Relaxed structures from a DFT study of the ligand transfer F* + Si(CH3)4 → CH3* + SiF(CH3)3, which hands CH3 to a top Hf atom (originally bonded to 5 F and 3 O) on fluorinated monoclinic HfO2(-111), with 18.3 F per nm²

They can include metastable forms and reference structures, such as a clean host or a free molecule. Learned potentials proposed many of the starting structures, and made any amorphous part.

A slab (C4F48H12Hf36O48Si), relaxed in r2SCAN+rVV10 with the first 48 atoms held:
149
Lattice="11.8704 0 0 -4.9449 11.0328 0 0 0 30" pbc="T T F"
F 9.338 1.95 6.002
F 3.736 5.632 6
F -1.868 9.308 6
F 6.496 1.331 6.55
F 0.893 5.012 6.549
F 7.156 8.689 6.55
F 2.478 2.904 6.79
F 8.741 6.584 6.793
F 3.136 10.257 6.793
F -0.059 2.375 6.91
F 6.208 6.051 6.912
F 0.603 9.726 6.913
F 7.902 3.656 7.112
F 2.297 7.333 7.113
F -3.308 11.009 7.113
F 10.588 0.273 7.436
F 4.982 3.952 7.436
F -0.624 7.63 7.437
O 4.238 0.622 7.831
Hf 9.644 2.478 7.787
O -1.368 4.301 7.831
Hf 4.039 6.155 7.787
O 4.898 7.978 7.832
Hf -1.566 9.832 7.787
Hf 6.326 0.195 8.047
Hf 0.721 3.875 8.045
Hf 6.986 7.552 8.046
Hf 3.796 2.488 8.232
Hf -1.809 6.166 8.234
Hf 4.457 9.844 8.233
F 8.348 0.873 8.5
F 2.743 4.551 8.499
F -2.862 8.229 8.502
Hf 0.484 0.349 8.714
Hf 6.749 4.027 8.713
Hf 1.143 7.705 8.713
F 1.806 2.053 8.871
O 5.873 2.157 8.941
F 8.072 5.729 8.873
O 0.267 5.835 8.941
F 2.467 9.407 8.875
O 6.533 9.512 8.942
O -0.677 2.062 9.205
O 5.588 5.74 9.205
O -0.017 9.419 9.206
O 8.494 3.226 9.455
O 2.889 6.904 9.455
O -2.716 10.583 9.456
O 3.811 2.912 10.171
O -1.794 6.592 10.171
O 4.471 10.269 10.172
O 6.602 0.203 10.481
O 0.996 3.878 10.478
O 7.261 7.557 10.478
O 0.211 0.252 10.816
O 6.477 3.928 10.815
O 0.87 7.606 10.815
Hf 5.503 1.973 11.09
Hf -0.102 5.649 11.089
Hf 6.164 9.326 11.088
O 4.211 0.42 11.27
Hf -0.293 2.311 11.299
O -1.395 4.096 11.266
Hf 5.972 5.988 11.296
O 4.87 7.774 11.269
Hf 0.368 9.666 11.299
O 9.631 1.684 11.537
Hf 8.531 3.472 11.514
O 4.025 5.36 11.533
Hf 2.923 7.146 11.513
O -1.579 9.04 11.536
Hf -2.68 10.826 11.514
Hf 8.343 0.129 11.717
Hf 2.737 3.808 11.717
Hf -2.867 7.486 11.715
O 1.761 1.851 11.99
O 8.024 5.531 11.985
O 2.42 9.204 11.989
O 7.245 1.903 12.337
O 1.638 5.579 12.331
O -3.966 9.258 12.33
O 4.432 2.866 12.638
O -1.175 6.54 12.639
O 5.092 10.216 12.638
O -0.259 2.558 13.354
O 6 6.227 13.351
O 0.397 9.907 13.353
O 2.649 0.046 13.608
O 8.92 3.736 13.605
O 3.308 7.397 13.605
F 0.17 0.052 13.936
O 2.367 3.621 13.859
F 6.438 3.728 13.942
O -3.239 7.3 13.855
F 0.828 7.403 13.938
O 3.024 10.969 13.855
Hf 1.49 1.759 14.089
Hf 7.757 5.437 14.084
Hf 2.148 9.108 14.088
F 5.491 1.217 14.311
F -0.111 4.894 14.317
F 6.162 8.567 14.309
Hf 4.445 3.285 14.575
Hf -1.161 6.959 14.576
Hf 5.106 10.638 14.571
Hf 7.521 1.896 14.75
Hf 1.913 5.577 14.768
Hf -3.687 9.256 14.758
O 9.606 1.476 14.934
Hf -1.412 3.299 15.042
O 4.003 5.153 14.973
Hf 4.856 6.977 15.03
O -1.598 8.829 14.967
Hf -0.749 10.655 15.038
F 3.251 1.828 15.379
F -2.361 5.51 15.382
F 3.92 9.172 15.363
F 0.33 2.114 15.695
F 6.605 5.801 15.691
F 0.994 9.475 15.692
F 8.326 3.371 15.911
F 2.708 7.068 15.908
F -2.89 10.742 15.908
F 5.772 2.866 16.014
F 0.173 6.542 16.014
F 6.442 10.21 16.007
F 7.338 0.747 16.236
F 1.753 4.427 16.258
F 8.02 8.113 16.254
F 4.513 0.15 16.823
F -1.075 3.857 16.811
F 5.173 7.505 16.816
H 10.162 0.747 17.529
H 3.289 9.144 17.77
H 8.82 1.676 18.22
H 2.061 10.227 18.441
C 9.689 1.061 18.463
C 2.929 9.612 18.688
H 6.189 9.2 18.769
H 10.414 1.698 18.975
H 2.594 8.802 19.342
Si 4.284 10.607 19.516
C 5.802 9.537 19.734
H 6.601 10.08 20.245
H 5.578 8.645 20.325
H 7.727 0.809 21.065
C 8.618 0.186 21.176
H 9.378 0.783 21.684
H 3.413 10.385 21.832

A slab (C4F48H12Hf36O48Si), relaxed in r2SCAN+rVV10 with the first 48 atoms held:
149
Lattice="11.8704 0 0 -4.9449 11.0328 0 0 0 30" pbc="T T F"
F 9.338 1.95 6.002
F 3.736 5.632 6
F -1.868 9.308 6
F 6.496 1.331 6.55
F 0.893 5.012 6.549
F 7.156 8.689 6.55
F 2.478 2.904 6.79
F 8.741 6.584 6.793
F 3.136 10.257 6.793
F -0.059 2.375 6.91
F 6.208 6.051 6.912
F 0.603 9.726 6.913
F 7.902 3.656 7.112
F 2.297 7.333 7.113
F -3.308 11.009 7.113
F 10.588 0.273 7.436
F 4.982 3.952 7.436
F -0.624 7.63 7.437
O 4.238 0.622 7.831
Hf 9.644 2.478 7.787
O -1.368 4.301 7.831
Hf 4.039 6.155 7.787
O 4.898 7.978 7.832
Hf -1.566 9.832 7.787
Hf 6.326 0.195 8.047
Hf 0.721 3.875 8.045
Hf 6.986 7.552 8.046
Hf 3.796 2.488 8.232
Hf -1.809 6.166 8.234
Hf 4.457 9.844 8.233
F 8.348 0.873 8.5
F 2.743 4.551 8.499
F -2.862 8.229 8.502
Hf 0.484 0.349 8.714
Hf 6.749 4.027 8.713
Hf 1.143 7.705 8.713
F 1.806 2.053 8.871
O 5.873 2.157 8.941
F 8.072 5.729 8.873
O 0.267 5.835 8.941
F 2.467 9.407 8.875
O 6.533 9.512 8.942
O -0.677 2.062 9.205
O 5.588 5.74 9.205
O -0.017 9.419 9.206
O 8.494 3.226 9.455
O 2.889 6.904 9.455
O -2.716 10.583 9.456
O 3.81 2.912 10.171
O -1.794 6.592 10.171
O 4.472 10.269 10.172
O 6.602 0.203 10.48
O 0.996 3.878 10.479
O 7.261 7.557 10.477
O 0.211 0.252 10.816
O 6.477 3.928 10.816
O 0.871 7.606 10.815
Hf 5.503 1.973 11.089
Hf -0.102 5.649 11.089
Hf 6.165 9.326 11.087
O 4.212 0.42 11.271
Hf -0.292 2.311 11.299
O -1.395 4.097 11.267
Hf 5.972 5.988 11.295
O 4.871 7.774 11.269
Hf 0.368 9.666 11.298
O 9.631 1.684 11.537
Hf 8.531 3.471 11.514
O 4.025 5.361 11.533
Hf 2.924 7.146 11.512
O -1.578 9.04 11.537
Hf -2.68 10.826 11.515
Hf 8.343 0.129 11.716
Hf 2.737 3.808 11.717
Hf -2.867 7.487 11.715
O 1.762 1.851 11.991
O 8.024 5.531 11.985
O 2.42 9.204 11.988
O 7.245 1.902 12.336
O 1.638 5.579 12.331
O -3.966 9.259 12.328
O 4.433 2.867 12.639
O -1.176 6.54 12.639
O 5.093 10.216 12.637
O -0.259 2.558 13.354
O 5.998 6.225 13.351
O 0.397 9.906 13.354
O 2.651 0.048 13.61
O 8.918 3.735 13.607
O 3.31 7.398 13.605
F 0.172 0.052 13.936
O 2.367 3.621 13.859
F 6.439 3.727 13.942
O -3.239 7.301 13.855
F 0.829 7.402 13.939
O 3.025 10.967 13.854
Hf 1.49 1.758 14.089
Hf 7.756 5.438 14.082
Hf 2.149 9.107 14.088
F 5.491 1.217 14.312
F -0.112 4.894 14.317
F 6.162 8.564 14.307
Hf 4.445 3.284 14.576
Hf -1.162 6.958 14.576
Hf 5.108 10.636 14.569
Hf 7.523 1.896 14.751
Hf 1.913 5.576 14.767
Hf -3.688 9.254 14.768
O 9.607 1.474 14.928
Hf -1.411 3.299 15.042
O 4.003 5.152 14.972
Hf 4.855 6.976 15.03
O -1.599 8.828 14.971
Hf -0.748 10.653 15.039
F 3.25 1.829 15.382
F -2.363 5.509 15.382
F 3.921 9.173 15.366
F 0.329 2.113 15.694
F 6.605 5.802 15.69
F 0.996 9.473 15.693
F 8.332 3.365 15.914
F 2.708 7.067 15.907
F -2.888 10.738 15.915
F 5.776 2.867 16.014
F 0.17 6.542 16.015
F 6.451 10.202 16.003
F 7.341 0.745 16.236
F 1.753 4.428 16.258
F 8.022 8.102 16.257
F 4.52 0.154 16.82
F -1.072 3.86 16.81
F 5.173 7.503 16.816
H 10.137 0.743 17.485
H 3.25 9.162 17.777
H 8.848 1.691 18.244
C 9.713 1.056 18.443
H 2.061 10.266 18.48
H 6.124 9.11 18.66
C 2.924 9.635 18.705
H 10.475 1.672 18.928
H 2.588 8.832 19.366
Si 4.324 10.598 19.497
C 5.831 9.499 19.638
H 6.684 10.043 20.053
H 5.638 8.64 20.285
H 7.855 0.81 21.118
C 8.737 0.169 21.186
H 9.53 0.745 21.669
H 3.542 10.366 21.844

A slab (C4F48H12Hf36O48Si), relaxed in r2SCAN+rVV10 with the first 48 atoms held:
149
Lattice="11.8704 0 0 -4.9449 11.0328 0 0 0 30" pbc="T T F"
F 9.338 1.95 6.002
F 3.736 5.632 6
F -1.868 9.308 6
F 6.496 1.331 6.55
F 0.893 5.012 6.549
F 7.156 8.689 6.55
F 2.478 2.904 6.79
F 8.741 6.584 6.793
F 3.136 10.257 6.793
F -0.059 2.375 6.91
F 6.208 6.051 6.912
F 0.603 9.726 6.913
F 7.902 3.656 7.112
F 2.297 7.333 7.113
F -3.308 11.009 7.113
F 10.588 0.273 7.436
F 4.982 3.952 7.436
F -0.624 7.63 7.437
O 4.238 0.622 7.831
Hf 9.644 2.478 7.787
O -1.368 4.301 7.831
Hf 4.039 6.155 7.787
O 4.898 7.978 7.832
Hf -1.566 9.832 7.787
Hf 6.326 0.195 8.047
Hf 0.721 3.875 8.045
Hf 6.986 7.552 8.046
Hf 3.796 2.488 8.232
Hf -1.809 6.166 8.234
Hf 4.457 9.844 8.233
F 8.348 0.873 8.5
F 2.743 4.551 8.499
F -2.862 8.229 8.502
Hf 0.484 0.349 8.714
Hf 6.749 4.027 8.713
Hf 1.143 7.705 8.713
F 1.806 2.053 8.871
O 5.873 2.157 8.941
F 8.072 5.729 8.873
O 0.267 5.835 8.941
F 2.467 9.407 8.875
O 6.533 9.512 8.942
O -0.677 2.062 9.205
O 5.588 5.74 9.205
O -0.017 9.419 9.206
O 8.494 3.226 9.455
O 2.889 6.904 9.455
O -2.716 10.583 9.456
O 3.811 2.914 10.169
O -1.794 6.59 10.175
O 4.472 10.268 10.171
O 6.601 0.201 10.476
O 0.994 3.882 10.478
O 7.263 7.557 10.484
O 0.211 0.249 10.816
O 6.476 3.929 10.815
O 0.871 7.606 10.816
Hf 5.503 1.972 11.087
Hf -0.102 5.65 11.093
Hf 6.163 9.327 11.09
O 4.21 0.419 11.263
Hf -0.294 2.311 11.296
O -1.394 4.097 11.275
Hf 5.974 5.988 11.298
O 4.871 7.775 11.268
Hf 0.367 9.667 11.297
O 9.629 1.684 11.531
Hf 8.528 3.468 11.513
O 4.027 5.362 11.536
Hf 2.925 7.148 11.513
O -1.579 9.039 11.537
Hf -2.68 10.827 11.512
Hf 8.342 0.131 11.714
Hf 2.739 3.807 11.713
Hf -2.866 7.484 11.723
O 1.756 1.853 11.982
O 8.028 5.525 11.99
O 2.421 9.207 11.987
O 7.242 1.902 12.33
O 1.641 5.58 12.334
O -3.965 9.257 12.34
O 4.432 2.861 12.636
O 5.091 10.223 12.636
O -1.175 6.54 12.651
O -0.271 2.538 13.352
O 6.005 6.231 13.352
O 0.402 9.923 13.351
O 2.655 0.064 13.6
O 8.909 3.712 13.609
O 3.311 7.407 13.606
O 2.367 3.615 13.847
F 0.173 0.045 13.943
F 6.432 3.725 13.94
O -3.24 7.288 13.861
F 0.828 7.419 13.921
O 3.027 10.98 13.856
Hf 1.488 1.759 14.084
Hf 7.754 5.43 14.087
Hf 2.151 9.116 14.084
F 5.495 1.22 14.32
F -0.107 4.874 14.294
F 6.143 8.576 14.308
Hf 4.441 3.28 14.574
Hf -1.151 6.961 14.587
Hf 5.102 10.641 14.575
Hf -3.694 9.248 14.745
Hf 7.521 1.904 14.762
Hf 1.918 5.573 14.754
O -1.606 8.834 14.923
O 9.607 1.475 14.979
Hf -1.409 3.299 15.035
O 4.011 5.151 14.951
Hf 4.855 6.978 15.038
Hf -0.755 10.659 15.028
F 3.247 1.824 15.383
F -2.344 5.488 15.365
F 3.904 9.187 15.381
F 0.334 2.121 15.692
F 6.602 5.795 15.693
F 0.989 9.461 15.69
F 8.316 3.387 15.916
F 2.731 7.053 15.908
F -2.894 10.726 15.901
F 5.77 2.868 16.016
F 0.245 6.492 15.97
F 6.419 10.228 16.018
F 1.783 4.393 16.23
F 7.969 8.107 16.231
F 7.349 0.753 16.252
F 4.502 0.125 16.822
F -1.08 3.847 16.816
F 5.172 7.505 16.822
H -1.789 6.784 17.535
H -0.859 8.319 17.544
C -1.479 7.643 18.14
H 0.919 5.399 18.438
H -2.383 8.182 18.429
H 1.699 6.983 18.479
C 1.103 6.276 19.062
Si -0.502 7.045 19.635
H -1.712 4.903 19.909
H 1.709 5.959 19.914
H 0.388 9.297 20.184
C -1.525 5.772 20.545
C -0.153 8.52 20.729
H -2.492 6.176 20.851
H -1.079 8.964 21.103
H -1.013 5.42 21.443
H 0.452 8.239 21.594

A slab (CF47H3Hf36O48), relaxed in r2SCAN+rVV10 with the first 48 atoms held:
135
Lattice="11.8704 0 0 -4.9449 11.0328 0 0 0 30" pbc="T T F"
F 9.338 1.95 6.002
F 3.736 5.632 6
F -1.868 9.308 6
F 6.496 1.331 6.55
F 0.893 5.012 6.549
F 7.156 8.689 6.55
F 2.478 2.904 6.79
F 8.741 6.584 6.793
F 3.136 10.257 6.793
F -0.059 2.375 6.91
F 6.208 6.051 6.912
F 0.603 9.726 6.913
F 7.902 3.656 7.112
F 2.297 7.333 7.113
F -3.308 11.009 7.113
F 10.588 0.273 7.436
F 4.982 3.952 7.436
F -0.624 7.63 7.437
O 4.238 0.622 7.831
Hf 9.644 2.478 7.787
O -1.368 4.301 7.831
Hf 4.039 6.155 7.787
O 4.898 7.978 7.832
Hf -1.566 9.832 7.787
Hf 6.326 0.195 8.047
Hf 0.721 3.875 8.045
Hf 6.986 7.552 8.046
Hf 3.796 2.488 8.232
Hf -1.809 6.166 8.234
Hf 4.457 9.844 8.233
F 8.348 0.873 8.5
F 2.743 4.551 8.499
F -2.862 8.229 8.502
Hf 0.484 0.349 8.714
Hf 6.749 4.027 8.713
Hf 1.143 7.705 8.713
F 1.806 2.053 8.871
O 5.873 2.157 8.941
F 8.072 5.729 8.873
O 0.267 5.835 8.941
F 2.467 9.407 8.875
O 6.533 9.512 8.942
O -0.677 2.062 9.205
O 5.588 5.74 9.205
O -0.017 9.419 9.206
O 8.494 3.226 9.455
O 2.889 6.904 9.455
O -2.716 10.583 9.456
O 3.833 2.958 10.175
O -1.79 6.603 10.176
O 4.489 10.275 10.178
O 6.636 0.22 10.515
O 1.012 3.883 10.508
O 7.266 7.562 10.51
O 0.213 0.258 10.832
O 6.49 3.934 10.781
O 0.874 7.617 10.804
Hf 5.51 1.98 11.126
Hf -0.13 5.662 11.113
Hf 6.151 9.328 11.147
O 4.205 0.416 11.15
O 4.834 7.767 11.19
Hf -0.271 2.338 11.325
O -1.412 4.106 11.268
Hf 5.981 5.984 11.335
Hf 0.371 9.691 11.268
Hf 8.519 3.495 11.508
Hf 2.932 7.17 11.453
Hf -2.671 10.832 11.482
O 9.652 1.713 11.555
O 4.033 5.37 11.643
O -1.557 9.042 11.552
Hf 8.414 0.135 11.719
Hf 2.782 3.748 11.728
Hf -2.835 7.476 11.741
O 1.799 1.838 11.99
O 8.057 5.553 11.988
O 2.42 9.187 11.976
O 1.64 5.616 12.318
O 7.255 1.948 12.381
O -3.956 9.264 12.358
O 4.375 2.68 12.677
O -1.133 6.513 12.682
O 5.081 10.14 12.709
F 6.096 4.348 13.242
O -0.047 2.821 13.326
O 6.151 6.741 13.286
O 0.436 10.114 13.313
O -2.314 11.015 13.542
O 8.722 3.719 13.667
O 3.186 7.397 13.711
O 3.033 11.017 13.794
O -3.177 7.334 13.901
F 0.138 0.127 14.045
O 2.468 3.681 13.973
Hf 2.116 9.234 14.033
Hf 1.557 1.751 14.094
Hf 7.68 5.5 14.062
F 0.781 7.513 14.189
O 9.884 1.63 14.44
Hf 2.138 5.677 14.401
Hf 7.865 1.986 14.608
Hf 4.637 3.444 14.643
F 0.051 5.125 14.635
Hf -3.53 9.394 14.572
Hf -1.213 7.042 14.72
F 6.234 8.895 14.686
F 5.791 1.407 14.756
O 4.142 5.367 14.772
Hf 5.03 10.758 14.786
O -1.513 8.988 14.868
Hf 4.963 7.19 14.961
Hf -0.683 10.798 15.033
F 3.427 1.74 15.083
Hf -1.236 3.437 15.114
F 6.67 3.612 15.319
F -2.398 5.4 15.298
F 3.83 9.095 15.352
F 0.469 2.266 15.696
F 6.677 6.159 15.681
F 1.096 9.742 15.686
F -3.011 10.996 15.78
F 8.313 0.569 16.05
F 8.845 3.044 16.119
F 1.986 6.284 16.188
F -3.714 8.45 16.224
F 6.019 10.767 16.412
F 4.392 3.378 16.526
F -0.637 6.948 16.517
F 4.744 7.271 16.83
F 4.358 0.074 16.886
C -0.749 3.939 17.192
H 0.271 4.309 17.338
H -1.439 4.67 17.62
H -0.843 3.014 17.773
